Relaxed structures: Ni3Fe on amorphous HfSiO4

The learned potential PET-MAD made the oxide and the electrode by melting and quenching. DFT then relaxed the atoms toward forces of 0.1 eV/Å.

A periodic stack of oxide and electrode (Fe27Hf19Ni82O76Si19), relaxed in r2SCAN:
223
Lattice="10.5 0 0 0 10.5 0 0 0 27.3329" pbc="T T T"
O 5.633 2.627 0.079
O 3.877 0.536 0.261
Hf 8.277 6.029 0.327
O 1.463 9.5 0.383
O 4.4 8.199 0.501
O 9.904 2.415 0.781
Si 5.726 3.637 1.341
O 6.87 4.815 1.309
O 4.215 4.324 1.406
O 9.281 10.12 1.476
Hf 0.774 6.425 1.642
O 2.866 6.32 1.875
O 9.618 5.392 2.012
Si 1.679 9.534 1.993
O 7.86 7.331 2.082
Si 4.638 8.646 2.123
O 5.923 9.618 2.219
Hf 9.847 1.409 2.384
O 1.558 4.211 2.392
Si 3.07 4.805 2.489
O 0.68 8.327 2.524
O 3.195 9.316 2.465
Hf 7.828 9.279 2.622
O 1.153 0.42 2.718
O 6.005 2.803 2.689
O 4.966 7.293 2.922
O 7.99 1.087 3.212
Hf 7.765 5.696 3.437
O 8.305 3.658 3.649
O 1.023 6.263 3.731
Si 7.184 2.432 3.759
O 0.12 2.305 4.043
Hf 0.1 4.44 3.986
O 3.693 4.688 3.956
O 8.854 8.815 4.215
Hf 0.013 7.809 4.622
O 9.302 5.978 4.673
Hf 1.549 1.034 4.828
O 6.428 5.893 4.752
Hf 4.782 6.984 4.924
O 4.482 8.978 4.88
O 3.346 1.585 5.049
O 1.361 9.47 4.972
O 6.512 2.248 5.189
O 1.474 4.135 5.403
Si 2.973 4.742 5.486
O 3.084 6.318 5.755
Hf 4.871 2.005 6.291
O 4.028 3.919 6.38
Si 4.546 9.211 6.481
O 0.343 8.095 6.64
Si 1.401 9.39 6.71
O 1.14 0.553 6.784
O 5.311 7.796 6.821
O 5.19 0.113 6.863
O 2.985 9.087 7.054
Ni 4.951 4.267 8.149
Ni 5.477 6.637 8.318
Ni 0.402 7.334 8.465
Ni 1.95 1.351 8.582
Ni 4.289 2.017 8.921
Ni 2.543 3.71 9.01
Ni 2.225 9.034 8.957
Fe 6.522 2.724 9.072
Ni 8.86 2.855 9.203
Ni 9.992 0.706 9.31
Ni 7.175 5.058 9.323
Ni 0.51 5.101 9.407
Ni 3.724 5.806 9.652
Ni 8.564 9.181 9.663
Ni 6.193 9.734 9.693
Ni 6.924 7.45 9.854
Ni 4.402 8.125 9.898
Ni 3.824 0.002 9.992
Ni 7.75 0.924 10.03
Ni 9.174 6.832 10.025
Ni 0.558 2.783 10.299
Ni 0.316 8.751 10.327
Ni 1.888 6.93 10.351
Fe 4.614 3.842 10.477
Fe 1.384 0.334 10.569
Ni 9.121 4.505 10.767
Ni 2.835 2.275 10.877
Ni 5.529 1.383 10.976
Ni 5.691 5.877 11.064
Ni 6.902 3.637 11.247
Ni 2.127 4.572 11.203
Ni 2.573 8.98 11.367
Fe 9.537 10.416 11.509
Ni 9.006 2.242 11.596
Fe 0.204 5.951 11.631
Fe 7.512 8.604 11.775
Ni 5.25 9.458 11.784
Ni 3.799 7.156 11.912
Ni 7.881 6.188 12.091
Ni 7.269 0.34 12.317
Fe 3.214 0.547 12.297
Ni 9.745 8.024 12.328
Fe 0.786 1.485 12.608
Ni 4.743 2.843 12.643
Ni 3.955 5.052 12.589
Ni 0.241 3.714 12.697
Ni 1.608 7.403 12.994
Ni 0.969 9.708 12.995
Ni 8.547 4.153 13.128
Ni 5.821 7.207 13.118
Ni 6.96 2.386 13.181
Ni 6.16 4.704 13.396
Fe 2.627 2.877 13.504
Ni 3.798 8.99 13.541
Fe 5.163 0.687 13.579
Ni 1.801 5.115 13.65
Ni 9.983 6.073 13.842
Ni 8.973 9.952 13.769
Ni 9.291 1.822 13.939
Fe 8.147 7.656 14.092
Fe 6.369 9.253 14.227
Ni 3.48 6.747 14.407
Ni 2.558 0.574 14.52
Fe 10.423 8.293 14.67
Ni 4.064 4.364 14.822
Ni 7.272 0.772 15.003
Fe 0.826 2.364 15.047
Fe 7.75 5.487 14.959
Fe 5.449 2.555 15.088
Ni 7.776 3.153 15.221
Fe 2.228 8.802 15.2
Ni 9.983 4.263 15.297
Ni 5.566 6.273 15.312
Fe 0.338 0.054 15.424
Fe 1.313 6.516 15.517
Ni 4.647 8.452 15.754
Fe 1.929 4.301 15.914
Fe 4.527 0.365 15.993
Ni 3.155 2.337 16.03
Ni 7.077 7.805 16.167
Fe 8.715 9.515 16.15
Fe 9.354 6.657 16.296
Ni 9.339 1.727 16.425
Ni 6.061 4.344 16.503
Ni 3.723 5.638 16.785
Ni 6.435 9.863 16.926
Fe 7.018 1.847 17.123
Ni 0.435 8.227 17.13
Ni 2.019 10.068 17.147
Fe 8.505 4.13 17.236
Ni 2.834 7.783 17.233
Ni 1.112 1.811 17.41
Ni 7.243 6.046 17.587
Ni 4.893 2.79 17.69
Fe 0.266 3.961 17.727
Ni 5.228 7.32 17.725
Ni 1.48 5.958 17.807
Ni 2.732 3.717 18.03
Ni 4.218 9.508 17.994
Ni 10.187 10.411 17.959
Ni 3.288 1.223 18.142
Ni 8.455 8.227 18.137
Ni 9.645 5.978 18.449
Fe 7.936 0.203 18.574
Ni 5.031 5.019 18.607
Ni 5.609 0.783 18.719
Ni 9.334 2.208 18.722
Ni 6.949 3.472 18.858
Ni 6.297 8.978 19.06
O 9.075 7.338 19.867
Hf 7.192 6.169 20.114
O 0.157 9.572 20.251
O 5.214 5.77 20.41
O 7.808 4.291 20.577
Si 9.873 8.313 20.906
O 2.041 1.572 21.083
O 9.517 2.349 21.118
Hf 0.279 0.812 21.219
Si 8.936 3.781 21.634
O 4.112 3.162 21.747
O 0.401 7.411 21.745
O 10.148 4.848 21.766
Hf 4.081 5.107 21.845
O 2.202 5.574 21.787
O 8.815 9.01 21.938
O 7.437 6.802 21.967
Si 3.225 1.875 22.144
O 4.141 0.568 22.336
Si 0.723 5.933 22.295
O 6.249 9.139 22.476
Si 7.558 8.233 22.647
O 0.429 0.21 23.111
O 8.247 3.671 23.095
O 6.867 1.442 23.347
O 5.147 5.834 23.373
Hf 5.527 0.079 23.567
O 2.522 2.133 23.602
O 0.685 6.041 23.924
Si 7.314 2.801 24.088
O 7.851 8.098 24.243
O 3.375 4.429 24.315
O 5.99 3.63 24.561
Si 4.95 4.867 24.636
Si 0.853 10.312 24.603
Si 2.504 3.151 24.839
O 2.43 10.193 24.927
O 0.265 8.809 25.117
O 0.981 3.445 25.207
O 5.55 8.964 25.273
O 4.905 0.867 25.396
O 8.199 2.434 25.382
Hf 0.869 6.909 25.62
Si 7.065 8.396 25.624
O 0.032 0.678 25.774
O 2.792 7.604 25.842
O 4.911 5.449 26.135
O 3.257 2.721 26.215
Hf 9.864 2.971 26.211
Hf 3.754 9.556 26.259
O 7.989 9.466 26.438
O 9.303 4.858 26.481
O 7.084 7.056 26.519
Si 4.462 1.748 26.691
Hf 9.899 9.565 26.932
O 1.636 5.774 27.135
Hf 3.615 6.388 27.241
O 10.034 7.409 27.309

A periodic stack of oxide and electrode (Fe27Hf19Ni82O76Si19), relaxed in r2SCAN:
223
Lattice="10.5 0 0 0 10.5 0 0 0 25.9725" pbc="T T T"
Si 5.899 6.551 0.034
O 4.765 3.586 0.088
Si 3.172 3.933 0.121
O 6.78 5.167 0.124
O 2.818 8.135 0.082
Si 6.392 3.588 0.245
Si 2.466 9.713 0.236
O 6.822 7.82 0.333
O 2.696 5.48 0.389
O 9.973 6.093 0.66
O 6.319 0.05 0.779
O 3.625 0.038 0.969
Si 10.025 10.143 0.968
Si 3.162 6.878 1.094
O 4.764 6.632 1.211
O 1.164 9.898 1.277
O 2.582 3.112 1.398
O 9.164 8.903 1.468
O 7.017 2.913 1.556
O 9.902 3.337 1.678
Si 5.005 0.14 1.78
Hf 7.273 8.816 1.969
O 9.893 0.819 2.073
Hf 10.037 5.123 2.369
O 2.422 7.24 2.473
O 4.959 1.448 2.7
Hf 8.527 2.367 2.72
O 5.193 9.259 2.678
Si 2.46 3.576 2.932
O 1.449 4.806 3.124
O 7.363 7.247 3.169
O 7.527 0.069 3.287
Hf 0.954 0.465 3.453
O 3.892 3.872 3.657
O 8.618 4.235 3.657
O 2.039 2.238 3.776
O 10.381 6.554 3.913
O 2.999 10.481 4.124
O 9.898 1.633 4.399
Hf 4.05 1.741 4.418
Hf 2.033 6.654 4.397
O 4.148 6.736 4.351
O 0.375 9.527 4.539
O 7.206 2.252 4.587
Hf 4.343 8.835 4.575
Si 7.051 0.615 4.726
Si 7.053 7.002 4.713
O 6.547 5.471 5.041
O 5.499 0.248 5.16
O 6.12 8.158 5.325
Si 9.826 6.467 5.43
O 2.605 8.323 5.441
Hf 4.431 4.967 5.452
O 8.434 7.285 5.574
Hf 7.996 3.944 5.652
O 2.505 5.302 5.834
O 8.176 0.201 5.883
Si 9.518 1.233 5.94
O 4.573 2.961 5.925
O 9.637 4.99 5.969
O 0.52 7.228 6.199
Hf 1.112 9.234 6.428
O 0.394 0.671 6.562
O 8.987 2.527 6.75
Ni 5.807 7.768 7.248
Ni 4.779 10.037 7.197
Ni 6.608 5.351 7.463
Ni 5.017 3.663 7.665
Ni 8.172 7.267 7.66
Ni 7.246 9.928 7.713
Ni 2.104 5.285 7.886
Ni 1.705 1.052 8.007
Ni 0.289 7.175 8.187
Ni 4.046 1.652 8.305
Ni 4.448 5.983 8.483
Ni 9.28 9.132 8.486
Ni 6.66 2.241 8.72
Ni 9.197 2.8 8.74
Ni 2.675 7.664 8.713
Ni 0.966 9.409 8.978
Ni 3.201 9.998 8.999
Ni 1.16 3.27 9.1
Ni 8.307 4.988 9.157
Fe 5.613 0.16 9.32
Ni 6.676 6.76 9.342
Ni 4.932 8.391 9.282
Ni 3.522 3.865 9.437
Fe 8.296 0.695 9.527
Fe 6.013 4.465 9.717
Ni 0.233 5.33 9.73
Ni 0.17 1.176 9.877
Ni 9.054 7.194 9.912
Ni 7.328 9.02 9.951
Fe 2.595 1.711 10.181
Fe 2.576 5.847 10.257
Ni 5.035 2.293 10.504
Ni 0.898 7.623 10.514
Ni 9.718 9.515 10.747
Ni 7.683 3.027 10.777
Ni 4.948 6.499 10.919
Ni 10.096 3.302 10.988
Fe 3.271 8.285 11.046
Fe 1.534 10.034 11.119
Ni 3.977 0.069 11.246
Ni 1.984 3.773 11.392
Fe 6.604 0.666 11.484
Ni 8.951 5.342 11.489
Ni 7.331 7.186 11.619
Ni 5.624 8.867 11.637
Ni 9.063 1.18 11.792
Fe 4.376 4.321 11.804
Ni 0.796 5.751 12.069
Ni 0.967 1.634 12.209
Ni 6.704 4.952 12.156
Ni 9.664 7.564 12.319
Ni 3.419 2.11 12.444
Ni 8.014 9.398 12.38
Ni 3.154 6.351 12.626
Ni 6.004 2.731 12.718
Fe 1.461 8.036 12.896
Ni 8.503 3.339 13.003
Ni 10.396 9.9 13.028
Ni 5.543 6.876 13.19
Ni 4.981 0.463 13.306
Fe 2.387 10.44 13.295
Ni 0.496 3.696 13.403
Ni 3.888 8.64 13.426
Ni 2.853 4.179 13.637
Ni 7.456 0.986 13.679
Ni 9.548 5.576 13.838
Fe 7.9 7.226 13.972
Fe 6.25 9.086 13.998
Fe 9.835 1.546 14.115
Ni 5.383 4.746 14.259
Ni 1.428 6.016 14.433
Fe 1.895 1.972 14.59
Fe 4.475 2.537 14.579
Fe 8.639 9.67 14.678
Fe 10.282 7.867 14.786
Ni 3.771 6.587 14.946
Fe 6.998 2.996 15
Ni 3.495 0.287 15.3
Ni 9.43 3.617 15.28
Fe 2.284 8.427 15.285
Fe 5.847 0.718 15.513
Ni 7.718 5.269 15.452
Fe 0.691 10.299 15.517
Fe 6.059 6.877 15.637
Fe 1.301 3.89 15.809
Ni 4.654 8.745 15.753
Ni 3.51 4.378 15.868
Ni 8.24 1.217 16.029
Ni 10.136 5.882 16.144
Ni 10.456 1.842 16.474
Ni 6.956 9.405 16.45
Ni 5.632 3.919 16.706
Fe 8.417 7.432 16.65
Fe 3.922 2.094 16.927
Fe 1.974 6.115 16.859
Ni 9.259 9.652 16.895
Ni 0.705 8.268 17.075
Ni 8.049 3.566 17.215
Ni 4.39 6.049 17.271
Ni 2.378 10.294 17.256
Ni 6.319 1.797 17.45
Ni 3.187 8.113 17.532
Ni 4.793 10.299 17.487
Ni 6.775 5.751 17.637
Ni 0.09 4.051 17.672
Ni 1.774 2.154 17.804
Ni 5.647 7.969 17.756
Ni 0.321 0.133 18.188
Ni 2.976 4.234 18.163
O 9.02 4.036 19.038
O 8.992 6.855 19.357
O 9.819 0.856 19.72
O 6.752 5.313 19.727
Si 8.372 5.357 19.726
O 1.862 1.851 19.794
Hf 10.473 2.764 19.861
O 3.519 3.872 20.234
O 7.346 0.407 20.531
O 5.714 2.499 20.742
Si 2.586 2.751 20.932
Si 9.512 7.04 20.927
Si 8.833 0.799 21.017
Hf 5.386 4.463 20.965
O 0.573 7.299 21.129
O 9.059 5.448 21.252
Si 6.125 1.085 21.373
O 8.929 2.443 21.416
O 1.184 3.578 21.435
O 4.922 0.039 21.554
O 8.586 8.06 21.744
O 4.317 5.765 22.125
O 3.03 1.922 22.244
O 9.415 10.465 22.224
O 6.143 7.631 22.412
O 1.639 9.718 22.384
O 6.673 4.365 22.5
O 6.874 1.447 22.837
Hf 1.593 7.666 22.771
Hf 3.469 0.005 22.891
Si 4.804 6.996 23.045
Si 7.586 8.015 23.034
O 3.608 8.143 23.01
Hf 8.018 3.249 23.169
Hf 0.968 3.69 23.493
O 1.125 5.839 23.624
O 0.171 1.924 23.657
Hf 0.178 10.444 23.725
O 7.426 9.4 23.854
O 9.557 4.353 24.017
O 8.151 6.864 24.014
O 0.185 8.206 24.085
O 4.791 0.239 24.354
O 5.105 6.583 24.587
Hf 6.621 0.462 24.694
O 2.453 3.47 24.744
Hf 9.894 6.338 24.713
O 2.094 10.362 24.785
O 7.065 2.671 24.99
O 9.625 0.073 25.463

A periodic stack of oxide and electrode (Fe27Hf19Ni82O76Si19), relaxed in r2SCAN:
223
Lattice="10.5 0 0 0 10.5 0 0 0 25.797" pbc="T T T"
Si 1.673 7.769 0.013
O 6.047 1.632 0.298
Hf 5.6 3.677 0.276
O 5.442 7.149 0.297
O 8.812 8.75 0.295
O 3.837 0.432 0.492
O 9.105 1.197 0.568
O 6.053 9.624 0.745
O 1.648 9.164 0.884
O 4.017 5.006 1.023
Si 5.289 0.482 1.204
Hf 2.081 0.778 1.438
O 1.911 6.777 1.422
O 8.926 6.556 1.477
Si 5.555 8.236 1.49
O 0.064 4.312 1.639
Hf 2.001 4.517 1.688
O 2.59 2.604 1.858
O 6.507 4.4 2.007
Si 9.207 1.281 2.192
O 4.142 8.5 2.204
O 6.733 7.864 2.488
O 0.304 1.044 2.629
Hf 8.881 4.675 2.592
Hf 8.552 8.492 2.598
O 8.431 10.444 2.673
O 5.278 0.689 2.78
O 8.689 2.681 2.785
Hf 2.213 8.172 2.868
O 2.496 10.266 3.302
O 0.227 8.532 3.435
Si 5.903 4.685 3.516
O 4.969 6.03 3.539
O 2.266 4.929 3.575
O 9.886 5.687 3.978
O 5.184 3.38 4.114
O 7.27 5.055 4.348
Hf 4.548 10.302 4.39
O 2.991 7.458 4.549
Hf 1.234 1.031 4.583
O 8.5 8.452 4.596
O 0.968 2.952 4.684
Si 4.579 7.074 4.736
O 5.269 8.532 4.8
Si 10.036 8.742 4.945
Si 1.95 4.214 4.974
O 3.127 1.133 5.284
Si 10.201 5.995 5.513
O 10.46 10.218 5.47
O 5.573 0.707 5.778
Hf 4.77 2.593 5.922
O 3.202 3.855 5.891
O 1.085 5.24 5.946
O 0.059 7.547 5.899
O 5.127 6.264 6.07
O 8.986 5.491 6.433
Hf 6.962 5.354 6.469
O 6.43 3.485 6.595
Ni 2.375 1.386 7.094
Ni 10.365 0.718 7.276
Ni 0.648 3.067 7.682
Ni 4.032 6.025 7.659
Ni 7.982 0.506 7.756
Ni 5.607 0.218 7.891
Ni 1.543 5.484 7.943
Ni 8.827 2.709 8.124
Ni 9.583 5.025 8.316
Ni 2.35 7.795 8.286
Ni 6.398 2.443 8.375
Ni 3.148 10.101 8.539
Ni 10.425 7.337 8.587
Ni 3.995 1.893 8.786
Ni 7.181 4.612 8.896
Ni 0.76 9.585 8.882
Ni 7.981 6.895 8.997
Fe 1.422 1.367 9.146
Fe 8.81 9.181 9.075
Ni 4.761 4.155 9.163
Fe 2.319 3.704 9.35
Fe 5.58 6.452 9.387
Ni 9.57 0.949 9.544
Ni 6.412 8.729 9.554
Ni 3.084 5.968 9.787
Ni 7.118 0.564 9.897
Ni 10.322 3.291 9.914
Ni 3.937 8.288 10.003
Fe 4.832 0.031 10.22
Ni 0.662 5.543 10.181
Ni 7.928 2.832 10.36
Fe 1.438 7.785 10.461
Fe 8.726 5.177 10.581
Ni 5.495 2.364 10.707
Ni 9.511 7.435 10.825
Fe 2.268 10.077 10.771
Fe 3.065 1.901 11.045
Ni 6.247 4.663 11.076
Ni 10.289 9.713 11.105
Ni 7.056 6.959 11.271
Ni 0.611 1.467 11.431
Fe 3.833 4.228 11.388
Fe 7.85 9.239 11.496
Ni 1.416 3.77 11.704
Ni 4.611 6.511 11.667
Ni 8.67 1.014 11.838
Ni 5.447 8.792 11.873
Ni 2.207 6.041 12.105
Ni 6.252 0.587 12.205
Fe 9.474 3.292 12.197
Ni 3.002 8.308 12.317
Ni 10.288 5.606 12.452
Ni 3.88 0.084 12.554
Ni 7.001 2.86 12.584
Ni 0.55 7.9 12.724
Ni 7.867 5.168 12.865
Ni 4.574 2.412 12.997
Ni 1.361 10.171 12.986
Ni 8.651 7.459 13.128
Ni 2.165 1.96 13.283
Fe 5.429 4.717 13.292
Ni 9.452 9.722 13.393
Ni 6.21 6.988 13.534
Ni 10.23 1.498 13.704
Ni 2.965 4.222 13.676
Ni 6.991 9.287 13.785
Ni 0.549 3.787 14.001
Ni 3.748 6.51 14.002
Ni 7.812 1.06 14.105
Ni 4.579 8.784 14.194
Ni 8.592 3.347 14.401
Fe 1.345 6.023 14.39
Ni 5.367 0.566 14.496
Ni 2.127 8.367 14.569
Ni 9.441 5.64 14.721
Fe 2.926 0.174 14.762
Fe 6.165 2.808 14.901
Fe 10.209 7.961 15.021
Ni 6.966 5.127 15.122
Ni 3.653 2.431 15.323
Ni 0.5 10.241 15.288
Fe 7.743 7.417 15.386
Ni 1.269 2.044 15.533
Fe 4.471 4.705 15.613
Fe 8.537 9.818 15.671
Ni 5.24 6.991 15.856
Ni 9.387 1.587 15.957
Ni 2.043 4.294 15.972
Fe 6.091 9.28 16.094
Fe 10.172 3.87 16.292
Fe 2.818 6.559 16.334
Ni 6.902 1.09 16.417
Fe 3.586 8.848 16.456
Ni 7.733 3.424 16.721
Fe 4.541 0.672 16.782
Ni 1.204 8.475 16.844
Fe 0.378 6.172 16.85
Ni 2.143 0.334 17.013
Ni 8.527 5.699 17.006
Ni 5.334 2.977 17.136
Ni 6.177 5.237 17.288
Ni 9.248 8.021 17.276
Fe 10.149 10.281 17.53
Ni 6.906 7.519 17.584
Ni 0.473 2.06 17.807
Ni 7.642 9.79 17.894
Ni 8.546 1.546 18.104
Ni 5.081 8.995 18.228
Ni 9.318 3.797 18.416
Si 3.493 1.89 18.518
O 4.238 3.379 18.864
O 1.953 2.142 19.165
O 3.456 9.061 19.591
O 4.311 1.177 19.879
O 1.741 6.775 20.217
O 6.964 3.1 20.296
O 4.381 6.777 20.449
Si 3.059 7.699 20.359
Hf 5.045 3.036 20.695
Hf 1.294 2.347 21.048
O 9.864 2.382 21.051
O 1.541 4.334 21.342
Hf 3.832 10.315 21.259
O 7.936 0.242 21.458
Si 1.164 5.878 21.473
O 6.658 6.116 21.647
O 5.61 9.487 21.588
O 1.734 0.388 21.655
Hf 8.02 2.201 21.682
O 10.136 6.213 21.744
Si 5.101 6.253 21.811
O 3.353 2.538 21.867
O 4.546 4.704 21.925
O 2.832 8.429 21.858
Si 7.109 9.59 22.212
O 5.833 1.845 22.326
O 8.003 8.279 22.386
Hf 8.364 6.341 22.606
O 2.119 6.179 22.832
O 8.263 4.14 22.86
O 4.537 7.155 23.071
O 1.355 2.433 23.295
Hf 3.225 3.901 23.332
Si 2.939 7.547 23.316
O 3.706 0.091 23.37
Hf 1.551 0.176 23.625
O 6.843 10.094 23.825
O 8.141 1.847 23.873
O 10.16 10.254 23.859
Hf 5.291 1.031 24.016
O 1.998 8.663 24.172
Si 8.43 3.401 24.296
O 4.329 2.715 24.539
O 4.867 5.061 24.551
O 8.4 6.49 24.576
Si 0.904 2.896 24.803
O 9.936 3.499 24.856
Hf 8.595 10.479 24.938
O 1.974 4.059 25.142
O 3.025 6.919 25.063
O 0.261 7.151 25.318
O 7.372 3.938 25.362
O 1.234 1.405 25.451
Si 4.33 6.101 25.653
Si 9.205 7.167 25.778

A periodic stack of oxide and electrode (Fe27Hf19Ni82O76Si19), relaxed in r2SCAN:
223
Lattice="10.5 0 0 0 10.5 0 0 0 26.2125" pbc="T T T"
O 9.614 3.463 0.017
Si 9.224 8.826 0.273
O 2.219 3.103 0.478
Hf 7.851 4.108 0.605
O 8.974 10.427 0.571
O 1.565 0.31 0.849
O 5.875 7.457 0.794
O 4.598 1.744 1.02
Hf 0.446 4.319 1.116
O 2.916 7.875 1.168
O 7.492 2.096 1.565
O 9.131 7.969 1.636
Si 7.986 0.526 1.688
Hf 5.074 8.969 1.789
O 6.63 10.161 1.805
Hf 2.489 1.66 1.893
O 6.11 4.411 1.858
O 9.131 5.03 1.927
O 0.998 6.196 2.37
O 0.719 2.743 2.493
Si 2.309 7.186 2.524
O 3.597 10.274 2.609
Hf 5.641 2.504 2.678
O 8.912 0.417 3.105
Hf 9.473 6.691 3.073
O 3.568 6.423 3.234
O 3.656 2.814 3.266
Hf 5.6 5.831 3.364
O 1.737 8.527 3.359
O 5.645 8.082 3.476
O 7.534 6.377 3.691
Si 2.586 9.866 3.822
O 1.819 0.85 3.92
O 5.795 1.103 4.028
Hf 10.357 2.054 4.189
O 8.602 2.909 4.333
O 6.042 3.824 4.293
O 9.126 8.404 4.287
Si 8.981 9.995 4.493
O 9.988 5.78 4.966
Hf 7.038 7.901 5.115
O 3.413 9.471 5.128
Hf 3.001 2.71 5.195
Si 7.303 3.324 5.22
O 10.103 0.327 5.304
O 0.985 3.235 5.338
O 5.459 6.392 5.338
O 7.555 9.958 5.252
O 3.208 4.564 5.757
O 1.926 7.036 5.843
Hf 3.892 7.607 5.844
Hf 5.773 0.44 5.891
O 7.686 4.606 6.081
O 4.144 1.536 6.234
O 6.929 2.106 6.211
Si 8.901 5.636 6.192
Hf 1.303 5.21 6.295
O 5.609 8.845 6.264
O 8.172 7.028 6.579
Ni 0.895 0.355 7.184
Ni 1.143 8.224 7.185
O 9.922 4.987 7.279
Ni 1.529 2.662 7.756
Ni 3.391 4.275 7.76
Ni 7.092 2.058 8.134
Ni 5.197 5.788 8.106
Ni 5.151 8.167 8.101
Ni 2.975 9.284 8.086
Ni 9.257 0.711 8.21
Ni 4.266 1.825 8.163
Ni 9.633 3.226 8.315
Ni 7.46 6.681 8.563
Fe 2.985 7.027 8.627
Ni 2.444 0.752 9.095
Ni 1.546 5.082 9.053
Ni 0.701 9.603 9.13
Ni 7.541 4.274 9.212
Ni 9.623 5.523 9.207
Ni 5.249 3.624 9.266
Ni 0.715 7.261 9.284
Ni 9.024 8.44 9.29
Ni 4.827 10.139 9.349
Fe 7.35 10.412 9.361
Fe 0.429 1.635 9.562
Ni 2.698 3.101 9.788
Ni 3.78 5.325 9.979
Ni 6.636 8.291 9.97
Ni 8.488 2.219 10.063
Ni 5.998 1.552 10.18
Fe 6.078 5.756 10.361
Ni 4.5 7.639 10.37
Ni 9.499 0 10.508
Ni 0.374 3.671 10.54
Ni 2.827 9.316 10.542
Ni 3.842 1.294 10.856
Fe 8.345 6.686 10.98
Ni 2.278 7.08 11.242
Fe 0.089 8.413 11.212
Ni 6.658 3.486 11.301
Ni 0.114 5.975 11.306
Ni 1.194 0.228 11.409
Ni 8.83 4.295 11.386
Ni 4.249 3.521 11.54
Ni 2.188 4.781 11.64
Fe 8.097 9.034 11.571
Ni 5.637 9.925 11.609
Ni 7.72 0.842 11.859
Fe 9.922 1.95 12.04
Ni 1.909 2.421 12.087
Ni 4.378 5.922 12.283
Fe 6.182 7.599 12.366
Ni 3.96 8.376 12.546
Ni 3.325 0.057 12.646
Ni 5.742 1.677 12.573
Fe 6.88 5.434 12.683
Ni 1.587 8.779 12.944
Fe 0.378 4.086 13.084
Fe 9.785 10.284 13.085
Fe 7.919 3.139 13.384
Fe 9.085 5.684 13.363
Ni 9.412 7.972 13.351
Ni 5.461 3.897 13.505
Ni 0.93 6.448 13.511
Ni 3.765 2.24 13.559
Ni 7.182 9.318 13.677
Ni 1.421 0.557 13.812
Ni 3.048 4.597 13.826
Ni 5.185 0.043 14.19
Ni 7.998 0.895 14.216
Ni 3.081 7.03 14.225
Fe 10.094 2.093 14.462
Ni 1.776 2.757 14.623
Ni 7.327 6.961 14.631
Ni 5.239 8.279 14.601
Fe 5.041 5.898 14.734
Fe 3.018 9.386 14.866
Ni 5.977 2.1 14.968
Ni 0.45 9.087 15.069
Ni 9.501 4.321 15.249
Fe 7.164 4.674 15.25
Ni 1.218 4.904 15.412
Ni 9.845 6.756 15.418
Fe 8.532 8.794 15.518
Ni 3.512 1.2 15.558
Ni 4.397 3.6 15.668
Ni 8.149 2.51 15.88
Fe 1.659 7.159 16.033
Fe 1.259 0.818 16.127
Fe 6.785 0.199 16.235
Fe 9.412 0.43 16.205
Ni 3.243 5.39 16.503
Ni 4.011 7.585 16.49
Ni 6.402 8.219 16.638
Ni 4.551 9.853 16.674
Ni 2.315 3.021 16.827
Fe 10.409 2.817 16.952
Ni 6.359 3.46 17.147
Fe 5.67 5.742 17.09
Ni 2.074 9.243 17.116
Ni 5.042 1.624 17.244
Ni 8.325 6.9 17.306
Fe 10.355 8.366 17.331
Ni 8.494 4.368 17.417
Ni 0.078 5.771 17.43
Ni 8.3 9.545 17.784
Ni 2.887 0.833 17.85
Ni 8.257 1.63 17.968
Ni 4.162 3.744 18.052
Fe 0.264 0.386 18.172
O 0.669 4.687 19.104
O 8.634 4.223 19.545
Si 9.597 5.599 19.478
O 8.385 6.818 19.627
O 7.563 9.63 19.586
O 3.145 3.656 19.697
O 7.966 1.768 20.14
Si 1.852 4.537 20.195
O 5.494 0.747 20.257
Si 7.056 0.418 20.427
O 6.159 3.72 20.355
Si 7.716 3.365 20.544
Hf 4.636 2.54 20.595
O 2.449 5.957 20.694
O 10.126 5.738 21.044
Hf 7.872 8.149 20.96
O 1.317 3.684 21.5
O 2.435 8.438 21.553
O 6.224 7.458 21.726
O 2.729 1.496 21.9
O 7.45 10.283 21.921
Si 2.476 6.891 22.003
O 8.162 3.623 22.08
O 3.845 3.676 22.337
O 9.324 7.878 22.257
O 5.837 2.092 22.471
Si 2.349 2.981 22.505
Si 10.072 6.452 22.481
Hf 2.936 10.058 22.51
O 3.897 6.617 22.81
O 1.145 6.576 22.937
O 6.261 5.22 23.047
Si 5.506 6.745 22.967
O 4.779 9.757 22.958
Hf 6.217 0.416 23.41
Si 7.82 4.547 23.367
O 9.064 5.576 23.485
Hf 5.175 3.47 23.903
O 1.89 3.14 24.036
O 2.141 9.82 24.184
O 5.892 7.397 24.383
O 4.457 1.669 24.599
O 7.231 3.565 24.569
O 3.942 4.417 25.095
Si 2.394 4.023 25.339
O 6.46 0.53 25.398
O 7.993 8.353 25.521
Si 6.823 7.238 25.719
O 1.389 5.199 25.773
O 7.486 5.784 25.841
Si 4.936 0.82 25.918
O 0.183 8.6 25.861
Hf 2.026 9.252 26.066
O 4.203 9.903 26.192
